Relaxed point defects in InTa7O19 (P-6c2)

Each is one defect in a periodic cell, named by the atoms that it adds and removes. Nearby atoms may have rearranged, and its site needn't be the most stable one. Unless it was free, the lattice is the bulk crystal's, which may come from another functional.

One interstitial Na atom (In14NaO266Ta98, charge +1), relaxed in r2SCAN:
379
Lattice="-12.3799 -10.7213 0 -15.4748 5.3606 0 0 0 -20.0114" pbc="T T T"
Ta -12.382 -7.142 -20.009
In -9.284 -5.314 -20.007
O -22.313 -3.402 -18.951
O -12.929 -8.75 -18.927
O -10.652 -6.898 -18.95
O -23.091 -6.821 -18.926
O -16.905 -6.807 -18.91
O -19.682 -5.883 -18.911
O -13.484 -5.88 -18.911
O -7.307 -5.863 -18.93
O -25.834 -5.778 -18.947
O -16.004 -3.388 -18.908
O -9.822 -3.377 -18.912
O -20.014 -1.46 -18.913
O -13.819 -1.443 -18.907
O -7.63 -1.437 -18.908
O -16.597 -0.523 -18.907
O -10.408 -0.511 -18.909
O -4.221 -0.526 -18.908
O -19.107 1.967 -18.91
O -12.92 1.989 -18.911
O -6.714 1.97 -18.908
O -16.918 3.911 -18.912
O -27.85 -5.358 -17.3
O -21.662 -5.355 -17.3
O -15.47 -5.358 -17.284
O -9.288 -5.356 -17.304
O -18.569 0.001 -17.284
O -12.378 0.007 -17.284
O -6.188 0.002 -17.277
O -16.994 -8.93 -16.955
O -10.804 -8.927 -16.966
O -20.899 -7.613 -16.96
O -14.707 -7.616 -16.957
O -23.999 -4.884 -16.97
O -17.808 -4.895 -16.957
O -11.608 -4.908 -16.976
O -20.111 -3.57 -16.976
O -13.9 -3.57 -16.955
O -7.72 -3.571 -16.961
O -23.995 -2.25 -16.965
O -17.811 -2.26 -16.955
O -11.617 -2.257 -16.954
O -5.43 -2.26 -16.954
O -20.905 0.46 -16.961
O -14.711 0.471 -16.957
O -8.523 0.47 -16.956
O -2.328 0.462 -16.961
O -16.998 1.794 -16.955
O -10.812 1.796 -16.957
O -14.705 3.118 -16.974
Ta -13.24 -8.938 -16.901
Ta -22.77 -6.994 -16.902
Ta -16.583 -6.994 -16.894
Ta -10.394 -6.981 -16.885
Ta -25.886 -5.5 -16.887
Ta -19.686 -5.502 -16.897
Ta -13.499 -5.498 -16.893
Ta -7.313 -5.5 -16.901
Ta -22.515 -3.581 -16.886
Ta -16.334 -3.576 -16.895
Ta -10.143 -3.57 -16.897
Ta -19.679 -1.631 -16.895
Ta -13.49 -1.63 -16.895
Ta -7.3 -1.632 -16.895
Ta -16.593 -0.137 -16.895
Ta -10.403 -0.136 -16.894
Ta -4.215 -0.14 -16.895
Ta -19.433 1.784 -16.895
Ta -13.239 1.787 -16.894
Ta -7.046 1.783 -16.895
Ta -16.588 3.73 -16.898
O -18.566 -7.146 -16.768
O -12.373 -7.146 -16.793
O -21.667 -1.788 -16.797
O -15.474 -1.783 -16.767
O -9.284 -1.781 -16.768
O -3.096 -1.786 -16.769
O -12.378 3.586 -16.791
O -13.004 -9.105 -15.017
O -22.749 -6.704 -15.018
O -16.552 -6.704 -15.01
O -10.36 -6.71 -15.009
O -26.14 -5.611 -15.009
O -19.956 -5.614 -15.013
O -13.752 -5.624 -15.011
O -7.571 -5.622 -15.017
O -9.914 -3.754 -15.013
O -22.299 -3.75 -15.01
O -16.099 -3.75 -15.01
O -19.66 -1.352 -15.012
O -13.46 -1.341 -15.01
O -7.271 -1.345 -15.01
O -16.86 -0.259 -15.01
O -10.67 -0.256 -15.009
O -4.477 -0.26 -15.009
O -19.198 1.609 -15.01
O -13.007 1.624 -15.012
O -6.815 1.613 -15.009
O -16.549 4.017 -15.014
O -18.568 -7.143 -13.255
O -12.376 -7.144 -13.254
O -21.665 -1.785 -13.255
O -15.473 -1.783 -13.253
O -9.284 -1.784 -13.254
O -3.093 -1.783 -13.255
O -12.379 3.579 -13.255
O -16.998 -8.929 -13.061
Ta -13.238 -8.935 -13.125
O -10.807 -8.929 -13.061
O -20.902 -7.616 -13.067
O -14.71 -7.616 -13.063
Ta -22.775 -6.992 -13.126
Ta -16.585 -6.992 -13.121
Ta -10.395 -6.993 -13.112
Ta -25.877 -5.499 -13.113
Ta -19.688 -5.499 -13.123
Ta -13.497 -5.499 -13.119
Ta -7.308 -5.499 -13.125
O -23.996 -4.893 -13.061
O -17.807 -4.894 -13.062
O -11.614 -4.897 -13.06
Ta -22.524 -3.575 -13.112
O -20.096 -3.568 -13.064
Ta -16.333 -3.575 -13.122
O -13.902 -3.569 -13.064
Ta -10.143 -3.575 -13.122
O -7.714 -3.569 -13.066
O -23.998 -2.257 -13.061
O -17.808 -2.257 -13.064
O -11.616 -2.257 -13.063
O -5.427 -2.257 -13.061
Ta -19.68 -1.632 -13.121
Ta -13.49 -1.631 -13.122
Ta -7.3 -1.631 -13.122
Ta -16.593 -0.138 -13.122
Ta -10.403 -0.138 -13.121
Ta -4.213 -0.138 -13.122
O -20.901 0.464 -13.062
O -14.71 0.468 -13.063
O -8.521 0.467 -13.059
O -2.33 0.466 -13.065
Ta -19.428 1.786 -13.122
O -16.998 1.793 -13.063
Ta -13.238 1.787 -13.12
O -10.809 1.794 -13.064
Ta -7.048 1.786 -13.121
O -14.71 3.107 -13.063
Ta -16.585 3.73 -13.123
O -12.377 -10.717 -12.741
O -21.663 -5.358 -12.741
O -15.471 -5.357 -12.74
O -9.281 -5.358 -12.741
O -18.568 0.003 -12.741
O -12.377 0.004 -12.741
O -6.187 0.003 -12.739
O -12.907 -8.747 -11.111
O -23.104 -6.803 -11.112
O -16.912 -6.802 -11.109
O -10.721 -6.803 -11.106
O -25.881 -5.881 -11.107
O -19.691 -5.882 -11.111
O -13.5 -5.882 -11.108
O -7.31 -5.884 -11.111
O -22.194 -3.389 -11.107
O -16.003 -3.388 -11.11
O -9.813 -3.388 -11.11
O -20.008 -1.444 -11.109
O -13.818 -1.442 -11.109
O -7.629 -1.444 -11.109
O -16.596 -0.522 -11.11
O -10.407 -0.522 -11.109
O -4.214 -0.522 -11.11
O -19.097 1.972 -11.109
O -12.909 1.973 -11.109
O -6.719 1.974 -11.11
O -16.912 3.918 -11.11
Ta -18.567 -7.145 -10.006
Ta -12.379 -7.143 -10.004
In -21.659 -5.36 -10.006
In -15.474 -5.356 -10.005
In -9.283 -5.354 -10.005
Ta -21.66 -1.783 -10.006
Ta -15.473 -1.784 -10.005
Ta -9.283 -1.784 -10.005
Ta -3.093 -1.785 -10.006
In -18.565 0.003 -10.005
In -12.378 0 -10.005
In -6.188 0.003 -10.007
In -0.001 0.001 -10.006
Ta -12.378 3.574 -10.006
O -11.846 -8.75 -8.904
O -18.037 -8.748 -8.903
O -20.222 -6.802 -8.901
O -14.032 -6.804 -8.901
O -23.633 -5.882 -8.905
O -17.444 -5.884 -8.901
O -11.255 -5.885 -8.899
O -21.133 -3.387 -8.9
O -14.942 -3.388 -8.901
O -8.754 -3.389 -8.9
O -23.319 -1.442 -8.904
O -17.127 -1.442 -8.901
O -10.937 -1.443 -8.9
O -4.747 -1.443 -8.903
O -20.54 -0.523 -8.902
O -14.349 -0.523 -8.901
O -8.16 -0.523 -8.903
O -1.968 -0.524 -8.901
O -18.037 1.973 -8.901
O -11.847 1.973 -8.902
O -14.031 3.917 -8.899
O -27.851 -5.36 -7.269
O -21.662 -5.358 -7.27
O -15.471 -5.36 -7.269
O -9.283 -5.359 -7.269
O -18.568 0.001 -7.27
O -12.377 0.003 -7.269
O -6.187 0.002 -7.273
O -23.234 -3.57 -6.951
O -4.664 -3.571 -6.95
O -3.849 0.472 -6.95
O -7.758 1.793 -6.951
O -13.944 -8.931 -6.949
Ta -11.516 -8.939 -6.898
O -16.237 -7.611 -6.948
O -10.048 -7.611 -6.948
Ta -20.551 -6.998 -6.889
Ta -14.361 -6.999 -6.89
Ta -8.172 -6.999 -6.899
Ta -23.636 -5.505 -6.9
Ta -17.445 -5.506 -6.888
Ta -11.256 -5.505 -6.884
O -25.515 -4.887 -6.95
O -19.326 -4.888 -6.944
O -13.135 -4.89 -6.946
O -6.948 -4.89 -6.948
Ta -20.801 -3.579 -6.886
O -17.042 -3.57 -6.949
Ta -14.611 -3.579 -6.888
O -10.852 -3.57 -6.944
Ta -8.423 -3.578 -6.888
O -6.955 -2.251 -6.95
O -19.335 -2.25 -6.947
O -13.144 -2.25 -6.948
Ta -17.457 -1.638 -6.888
Ta -11.268 -1.637 -6.888
Ta -5.078 -1.638 -6.891
Ta -20.542 -0.145 -6.891
Ta -14.351 -0.145 -6.888
Ta -8.161 -0.144 -6.891
Ta -1.971 -0.146 -6.889
O -16.23 0.473 -6.949
O -10.041 0.475 -6.948
Ta -17.707 1.781 -6.889
O -13.946 1.793 -6.947
Ta -11.517 1.783 -6.89
Ta -5.326 1.782 -6.891
O -16.238 3.111 -6.943
O -10.05 3.114 -6.948
Ta -14.362 3.723 -6.885
O -18.568 -7.145 -6.756
O -12.377 -7.147 -6.755
O -21.665 -1.786 -6.756
O -15.473 -1.785 -6.756
O -9.284 -1.784 -6.756
O -3.093 -1.785 -6.757
O -12.378 3.578 -6.756
O -11.74 -9.111 -5.001
O -20.588 -6.707 -4.998
O -14.381 -6.715 -4.999
O -8.208 -6.715 -5.002
O -23.374 -5.61 -5.001
O -17.178 -5.62 -5
O -10.993 -5.622 -4.992
O -8.653 -3.753 -4.998
O -21.035 -3.745 -4.994
O -14.843 -3.75 -4.999
O -17.489 -1.349 -5
O -11.298 -1.344 -5
O -5.108 -1.349 -5.003
O -20.287 -0.263 -5
O -14.086 -0.256 -4.999
O -7.897 -0.257 -5.003
O -1.702 -0.254 -4.998
O -17.943 1.61 -5
O -11.75 1.627 -4.999
O -5.558 1.612 -5.003
O -14.387 4.012 -4.992
O -18.564 -7.146 -3.243
O -12.371 -7.15 -3.216
O -21.668 -1.786 -3.221
O -15.474 -1.786 -3.24
O -9.285 -1.78 -3.243
O -3.095 -1.788 -3.244
O -12.379 3.585 -3.215
Ta -11.521 -8.946 -3.124
O -16.232 -7.614 -3.056
Ta -20.546 -6.997 -3.114
Ta -14.36 -6.999 -3.116
Ta -8.172 -6.986 -3.125
Ta -23.625 -5.508 -3.125
Ta -17.442 -5.506 -3.114
Ta -11.254 -5.502 -3.107
O -19.327 -4.892 -3.051
O -13.133 -4.892 -3.051
Ta -20.801 -3.581 -3.109
O -17.042 -3.571 -3.052
Ta -14.611 -3.579 -3.114
Ta -8.425 -3.574 -3.114
O -4.669 -3.573 -3.055
O -19.337 -2.25 -3.052
O -6.956 -2.253 -3.057
O -13.143 -2.25 -3.053
Ta -17.458 -1.64 -3.114
Ta -11.27 -1.634 -3.114
Ta -5.079 -1.639 -3.118
Ta -20.541 -0.146 -3.117
Ta -14.352 -0.146 -3.113
Ta -8.161 -0.141 -3.118
Ta -1.971 -0.149 -3.114
O -16.231 0.472 -3.054
O -10.041 0.482 -3.057
O -3.846 0.472 -3.059
Ta -17.71 1.778 -3.115
Ta -11.517 1.784 -3.116
O -7.76 1.795 -3.057
Ta -5.323 1.78 -3.118
O -16.242 3.112 -3.05
Ta -14.367 3.718 -3.109
O -13.93 -8.932 -3.034
O -10.045 -7.611 -3.04
O -25.509 -4.877 -3.04
O -6.957 -4.904 -3.036
O -23.229 -3.569 -3.042
O -10.848 -3.568 -3.048
O -13.946 1.793 -3.049
O -10.057 3.129 -3.035
O -12.376 -10.718 -2.713
O -21.663 -5.361 -2.708
O -15.468 -5.362 -2.725
O -9.279 -5.358 -2.709
O -18.571 -0.002 -2.726
O -12.378 0.007 -2.726
O -6.187 0.002 -2.736
O -18.031 -8.752 -1.104
O -11.729 -8.762 -1.061
O -20.217 -6.811 -1.099
O -14.024 -6.82 -1.099
O -17.439 -5.887 -1.102
O -11.261 -5.864 -1.082
O -23.68 -5.771 -1.058
O -21.11 -3.388 -1.084
O -14.94 -3.39 -1.1
O -8.748 -3.377 -1.099
O -23.385 -1.543 -1.063
O -17.13 -1.444 -1.101
O -10.938 -1.436 -1.103
O -4.753 -1.446 -1.105
O -20.557 -0.521 -1.099
O -14.349 -0.52 -1.099
O -8.159 -0.515 -1.103
O -1.977 -0.525 -1.1
O -18.042 1.97 -1.103
O -11.838 1.989 -1.099
O -14.045 3.905 -1.084
Ta -18.556 -7.153 0
In -21.628 -5.377 0.001
In -15.476 -5.354 0
Na -24.752 -3.558 -0.03
Ta -21.658 -1.782 0
Ta -15.473 -1.785 0.002
Ta -9.283 -1.769 0
Ta -3.104 -1.791 0
In -18.562 0.003 0
In -12.381 -0.001 0.002
In -6.188 0.002 0
In -0.032 -0.016 -0.002
Ta -12.377 3.573 0.001

One interstitial Mg atom (In6MgO114Ta42, charge +2), loosely relaxed in r2SCAN:
163
Lattice="9.2849 5.3606 0 0 10.7213 0 0 0 20.0114" pbc="T T T"
In 9.274 5.358 0.061
Mg 3.748 11.493 0.821
O 2.084 10.428 1.023
O 5.428 12.606 1.012
O 1.736 3.811 1.074
O 5.062 4.781 1.097
O 8.74 7.33 1.078
O 2.449 7.547 1.105
O 4.614 9.276 1.071
O 8.202 10.22 1.061
O 7.803 14.591 1.102
O 3.048 5.374 2.641
O 9.259 5.386 2.633
O 6.204 10.72 2.696
O 3.853 11.208 2.866
O 0.702 5.957 3.003
O 4.628 7.157 2.983
O 6.927 8.432 3.004
Ta 5.064 9.09 3.037
O 7.668 12.556 3.043
O 1.546 1.773 3.069
O 3.862 3.08 3.069
Ta 2.02 3.677 3.132
Ta 5.033 5.241 3.102
O 6.955 5.789 3.055
Ta 2.222 7.186 3.065
Ta 8.411 7.176 3.116
O 0.772 8.588 3.051
Ta 1.911 10.532 3.139
Ta 8.188 10.62 3.091
Ta 8.128 14.519 3.136
O 0.013 3.607 3.178
O 6.154 3.585 3.214
Ta 5.412 12.5 3.191
O 3.092 8.965 3.315
O 5.109 9.382 4.948
O 2.008 4.036 4.985
O 4.78 5.121 4.974
O 2.426 6.979 4.965
O 8.641 6.987 4.984
O 1.706 10.536 5.009
O 7.915 10.484 4.969
O 5.503 12.286 5.021
O 8.198 14.754 5.001
O 6.178 3.577 6.697
O 9.271 8.94 6.733
O 3.075 8.956 6.733
Ta 2.233 7.156 6.848
Ta 5.062 9.107 6.832
Ta 1.962 3.754 6.889
Ta 5.064 5.233 6.881
O 0.76 5.818 6.936
O 6.936 5.834 6.949
O 4.637 7.165 6.901
Ta 8.406 7.155 6.889
O 0.744 8.46 6.943
O 6.935 8.472 6.924
Ta 1.969 10.611 6.916
Ta 8.155 10.588 6.873
Ta 5.309 12.529 6.948
Ta 8.166 14.448 6.907
O 1.559 1.814 6.965
O 3.842 3.121 6.954
O 3.848 11.2 6.968
O 7.741 12.516 6.953
O 3.087 5.377 7.263
O 9.272 5.371 7.261
O 6.176 10.727 7.256
O 1.647 3.931 8.896
O 5.074 4.833 8.888
O 2.568 7.345 8.894
O 8.746 7.345 8.894
O 4.733 9.281 8.885
O 1.962 10.203 8.915
O 8.154 10.194 8.891
O 5.647 12.707 8.911
O 7.824 14.641 8.895
In 0.004 0.003 10.017
Ta 0 3.58 9.993
Ta 6.19 3.59 10.033
In 3.095 5.374 9.985
Ta 3.101 8.922 9.991
In 6.183 10.704 9.983
O 0.525 1.969 11.108
O 4.535 3.934 11.115
O 1.135 4.824 11.118
O 7.327 4.835 11.118
O 3.643 7.315 11.118
O 1.444 9.263 11.122
O 7.636 9.283 11.115
O 4.238 10.193 11.119
O 6.721 12.682 11.109
O 3.109 5.358 12.793
O 0.009 10.711 12.767
O 6.196 10.719 12.789
O 2.333 3.1 13.049
O 8.543 11.198 13.041
Ta 0.868 1.776 13.11
Ta 4.207 3.7 13.123
Ta 1.128 5.21 13.119
Ta 7.32 5.207 13.143
O 5.444 5.841 13.111
O 1.544 7.147 13.068
Ta 3.96 7.136 13.125
O 7.732 7.142 13.055
O 5.432 8.468 13.068
Ta 1.13 9.076 13.125
Ta 7.309 9.065 13.102
Ta 4.226 10.557 13.117
O 2.345 11.179 13.063
O 4.623 12.492 13.094
Ta 7.068 12.497 13.113
O 8.535 13.834 13.11
O 3.11 8.929 13.205
O 6.198 14.289 13.234
O 0.008 3.571 13.294
O 0.645 1.571 15.006
O 4.196 3.979 15.012
O 1.409 5.101 15.014
O 7.585 5.094 15.026
O 7.267 9.388 15.008
O 6.837 12.319 15.016
O 3.728 7.121 15.069
O 1.224 9.288 15.068
O 4.38 10.37 15.067
O 0.055 3.565 16.736
O 6.192 3.579 16.779
Ta 0.874 1.742 16.876
Ta 4.197 3.627 16.879
Ta 1.128 5.238 16.883
Ta 7.317 5.213 16.908
Ta 3.969 7.093 16.931
O 7.732 7.159 16.941
Ta 1.13 9.099 16.94
Ta 7.348 9.068 16.86
Ta 4.272 10.505 16.932
O 2.328 11.041 16.938
O 4.701 12.433 16.944
Ta 7.066 12.512 16.88
O 2.394 2.953 16.966
O 5.472 5.899 16.992
O 1.603 7.167 16.954
O 5.384 8.551 16.965
O 8.556 11.208 16.954
O 8.539 13.845 16.959
O 3.116 5.297 17.204
O 9.279 5.359 17.304
O 6.247 10.708 17.384
O 3.133 8.894 17.517
O 0.585 1.959 18.903
O 4.531 3.829 18.885
O 1.174 4.8 18.887
O 7.273 4.855 18.919
O 7.709 9.223 18.881
O 6.827 12.712 18.935
O 3.702 7.07 19.043
O 1.237 9.205 19.057
O 4.214 10.532 19.093
Ta 3.048 8.811 19.785
In 6.415 10.733 19.854
Ta 0.05 3.53 20.002
In 3.136 5.198 20.002
Ta 6.211 14.29 19.996

One interstitial Mg atom (In6MgO114Ta42), loosely relaxed in r2SCAN:
163
Lattice="9.2849 5.3606 0 0 10.7213 0 0 0 20.0114" pbc="T T T"
Ta 0.165 3.492 0.002
Ta 6.151 3.615 0.016
In 3.116 5.322 0.03
Mg 3.968 11.298 0.755
O 2.033 10.361 1.048
O 1.842 3.821 1.129
O 5.015 4.954 1.12
O 2.432 7.255 1.114
O 8.814 7.295 1.118
O 5.32 12.882 1.097
O 7.797 14.652 1.11
O 4.419 9.199 1.159
O 8.476 10.071 1.178
O 9.274 5.373 2.726
O 6.201 10.726 2.658
O 3.069 5.373 2.821
O 3.875 11.189 2.841
O 0.754 8.52 3.022
O 6.964 8.498 3.005
O 7.666 12.528 3.014
O 1.597 1.766 3.091
Ta 5.052 5.257 3.128
O 6.951 5.842 3.074
O 0.711 5.9 3.126
Ta 2.21 7.154 3.146
O 4.653 7.181 3.051
Ta 8.42 7.171 3.116
Ta 5.05 9.106 3.07
Ta 1.928 10.553 3.14
Ta 8.181 10.558 3.109
Ta 8.151 14.488 3.12
O 3.88 3.098 3.194
Ta 2.033 3.688 3.166
Ta 5.419 12.525 3.166
O 0.043 3.564 3.349
O 6.18 3.613 3.263
O 3.061 8.948 3.355
O 2.038 4.042 5.046
O 4.803 5.149 5.023
O 8.64 6.947 5.003
O 2.438 6.962 5.03
O 5.098 9.395 4.964
O 1.706 10.514 5.017
O 7.889 10.478 4.997
O 5.516 12.295 5.017
O 8.213 14.725 4.999
O 6.179 3.58 6.72
O 3.078 8.948 6.746
O 9.276 8.938 6.761
Ta 1.975 3.745 6.913
Ta 5.068 5.241 6.908
Ta 2.219 7.153 6.91
Ta 8.415 7.151 6.888
O 6.938 8.471 6.917
Ta 5.063 9.106 6.858
Ta 1.974 10.605 6.919
Ta 8.153 10.583 6.888
Ta 5.321 12.524 6.937
O 7.737 12.516 6.947
Ta 8.161 14.452 6.904
O 1.559 1.805 6.974
O 3.849 3.109 6.987
O 0.754 5.82 6.978
O 6.947 5.826 6.975
O 4.651 7.169 6.952
O 0.742 8.459 6.965
O 3.854 11.194 6.962
O 3.091 5.374 7.322
O 9.277 5.366 7.269
O 6.178 10.725 7.264
O 1.649 3.914 8.923
O 5.084 4.837 8.912
O 8.732 7.336 8.901
O 2.553 7.354 8.914
O 4.741 9.286 8.883
O 1.979 10.223 8.91
O 8.142 10.196 8.901
O 5.654 12.695 8.909
O 7.837 14.624 8.898
Ta 6.193 3.581 10.039
In 3.093 5.359 9.999
In 9.275 5.371 10.015
Ta 3.108 8.945 10.008
Ta 9.277 8.937 10.009
In 6.186 10.716 10.017
O 0.535 1.975 11.09
O 4.523 3.903 11.102
O 1.11 4.842 11.107
O 7.311 4.844 11.093
O 3.658 7.325 11.089
O 1.436 9.262 11.084
O 7.628 9.275 11.113
O 4.233 10.193 11.11
O 6.722 12.682 11.108
O 3.101 5.358 12.736
O 0.004 10.714 12.696
O 6.19 10.718 12.749
O 2.33 3.1 13.041
O 1.517 7.146 13.019
O 7.733 7.151 13.045
O 2.347 11.179 13.036
Ta 0.868 1.767 13.111
Ta 4.199 3.704 13.119
Ta 1.125 5.213 13.122
Ta 7.327 5.211 13.139
O 5.448 5.839 13.05
Ta 3.977 7.134 13.091
O 5.429 8.479 13.069
Ta 1.109 9.066 13.088
Ta 7.315 9.08 13.123
Ta 4.224 10.556 13.149
O 8.521 11.182 13.068
O 4.633 12.497 13.078
Ta 7.042 12.495 13.135
O 8.509 13.833 13.055
O 6.19 3.577 13.234
O 3.097 8.923 13.22
O 0.012 3.57 13.267
O 0.648 1.557 14.977
O 4.158 3.989 14.996
O 1.409 5.139 14.999
O 7.6 5.129 14.999
O 3.741 7.001 14.99
O 1.08 9.328 14.984
O 7.262 9.376 15.011
O 4.454 10.443 15.04
O 6.809 12.319 15.017
O 0.073 3.572 16.65
O 6.163 3.611 16.684
O 3.076 8.885 16.819
Ta 0.869 1.749 16.873
Ta 4.185 3.671 16.884
Ta 1.121 5.237 16.89
Ta 7.32 5.211 16.915
O 5.501 5.928 16.945
Ta 3.995 7.12 16.859
O 7.783 7.166 16.924
Ta 1.091 9.081 16.861
Ta 7.363 9.096 16.89
Ta 4.236 10.51 16.947
O 2.324 11.126 16.875
Ta 7.007 12.52 16.911
O 8.481 13.848 16.908
O 2.375 3.018 16.965
O 1.456 7.147 16.957
O 5.417 8.544 17.002
O 8.49 11.152 16.977
O 4.684 12.468 16.997
O 3.115 5.354 17.157
O 0.002 10.708 17.271
O 6.209 10.71 17.413
O 7.94 9.135 18.831
O 0.693 1.874 18.913
O 4.528 3.967 18.872
O 1.246 4.808 18.892
O 7.292 4.952 18.915
O 3.622 7.246 18.896
O 3.868 10.25 18.937
O 6.773 12.943 18.87
O 1.262 9.155 18.964
Ta 2.953 8.765 19.928
In 6.591 10.65 19.916
In 9.262 5.359 19.987

One interstitial Mg atom (In6MgO114Ta42, charge +1, atomic moments summing to 0.8 μB), loosely relaxed in r2SCAN:
163
Lattice="9.2849 5.3606 0 0 10.7213 0 0 0 20.0114" pbc="T T T"
Ta 0.147 3.505 0.003
In 3.119 5.298 0.034
In 9.279 16.076 0.012
Mg 3.849 11.346 0.783
O 2.04 10.372 1.043
O 5.347 12.753 1.038
O 1.808 3.834 1.119
O 5.016 4.891 1.115
O 2.449 7.331 1.112
O 8.783 7.332 1.1
O 4.472 9.219 1.118
O 8.403 10.176 1.118
O 7.79 14.623 1.102
O 6.203 10.723 2.605
O 9.257 5.378 2.675
O 3.06 5.37 2.796
O 3.866 11.16 2.86
O 4.703 7.183 3.004
O 6.979 8.504 3.007
O 0.76 8.579 3.034
Ta 5.056 9.109 3.039
O 7.642 12.544 3.024
O 1.532 1.747 3.087
O 3.848 3.013 3.139
Ta 5.06 5.291 3.12
O 6.977 5.815 3.079
O 0.665 5.973 3.099
Ta 2.177 7.155 3.122
Ta 8.451 7.187 3.122
Ta 1.907 10.505 3.138
Ta 8.167 10.578 3.109
Ta 8.115 14.519 3.125
Ta 2.053 3.649 3.161
O 6.141 3.608 3.208
Ta 5.419 12.504 3.158
O 0.051 3.603 3.275
O 3.073 8.926 3.336
O 5.102 9.393 4.947
O 2.03 4.026 5.024
O 4.8 5.131 4.999
O 2.439 6.964 5.009
O 8.646 6.973 5.002
O 1.701 10.513 5.017
O 7.885 10.478 4.99
O 5.518 12.292 5.008
O 8.191 14.732 5
O 6.182 3.58 6.714
O 9.273 8.935 6.757
O 3.072 8.952 6.751
Ta 5.058 9.108 6.834
Ta 1.969 3.75 6.905
Ta 5.063 5.234 6.894
Ta 2.227 7.152 6.884
O 4.64 7.168 6.924
Ta 8.403 7.151 6.893
O 6.933 8.473 6.924
Ta 1.976 10.618 6.914
Ta 8.152 10.579 6.887
Ta 5.323 12.526 6.928
Ta 8.168 14.445 6.905
O 1.569 1.811 6.982
O 3.853 3.118 6.978
O 0.758 5.81 6.967
O 6.936 5.835 6.972
O 0.734 8.442 6.958
O 3.856 11.197 6.952
O 7.732 12.51 6.953
O 3.09 5.374 7.298
O 9.275 5.366 7.262
O 6.174 10.724 7.259
O 1.65 3.921 8.918
O 5.078 4.838 8.903
O 2.559 7.343 8.909
O 8.738 7.34 8.901
O 4.738 9.285 8.88
O 1.971 10.217 8.91
O 8.144 10.193 8.901
O 5.649 12.702 8.908
O 7.83 14.63 8.897
Ta 6.184 3.582 10.026
In 3.089 5.361 9.997
In 9.282 5.371 10.006
Ta 3.108 8.936 9.993
Ta 9.282 8.939 10.008
In 6.18 10.706 9.997
O 0.53 1.971 11.097
O 4.528 3.916 11.111
O 1.121 4.835 11.116
O 7.317 4.839 11.101
O 3.654 7.321 11.099
O 1.439 9.262 11.09
O 7.632 9.279 11.118
O 4.237 10.185 11.113
O 6.715 12.679 11.109
O 0.006 10.712 12.723
O 3.105 5.357 12.771
O 6.19 10.716 12.769
O 1.523 7.145 13.027
O 2.345 11.178 13.04
Ta 0.867 1.77 13.111
O 2.33 3.098 13.052
Ta 4.201 3.699 13.127
Ta 1.127 5.212 13.131
Ta 7.323 5.208 13.127
O 5.449 5.841 13.07
Ta 3.973 7.135 13.097
O 7.735 7.147 13.051
O 5.433 8.472 13.073
Ta 1.117 9.066 13.085
Ta 7.314 9.075 13.116
Ta 4.222 10.556 13.14
O 8.526 11.187 13.065
O 4.626 12.493 13.078
Ta 7.051 12.496 13.113
O 8.517 13.832 13.062
O 3.101 8.923 13.207
O 6.193 14.295 13.242
O 0.011 3.57 13.278
O 0.648 1.553 14.99
O 4.169 3.958 15.012
O 1.399 5.143 15.012
O 7.598 5.119 15.007
O 3.745 7.054 15.017
O 1.126 9.307 15.004
O 7.272 9.384 15.014
O 6.803 12.328 15.012
O 4.416 10.411 15.055
O 0.101 3.591 16.699
O 6.137 3.621 16.758
Ta 0.834 1.738 16.878
Ta 4.142 3.606 16.893
Ta 7.35 5.189 16.902
Ta 1.11 5.299 16.898
Ta 4.059 7.091 16.873
O 7.847 7.173 16.935
Ta 1.113 9.118 16.876
Ta 7.392 9.119 16.885
O 2.289 11.04 16.885
Ta 6.993 12.535 16.885
O 8.458 13.896 16.902
O 2.394 2.911 16.99
O 5.578 5.998 16.962
O 1.396 7.174 16.974
O 5.431 8.585 16.986
Ta 4.255 10.473 16.955
O 8.465 11.152 16.952
O 4.715 12.43 16.972
O 3.126 5.341 17.124
O 3.093 8.844 17.059
O 0 10.705 17.373
O 6.222 10.717 17.467
O 0.68 1.915 18.931
O 4.508 3.923 18.873
O 1.244 4.824 18.883
O 7.256 4.917 18.931
O 3.676 7.167 18.936
O 7.873 9.191 18.866
O 6.826 12.848 18.916
O 1.271 9.145 19.004
O 3.945 10.36 18.999
Ta 2.995 8.759 19.86
In 6.646 10.783 19.879
Ta 6.167 3.622 20.008
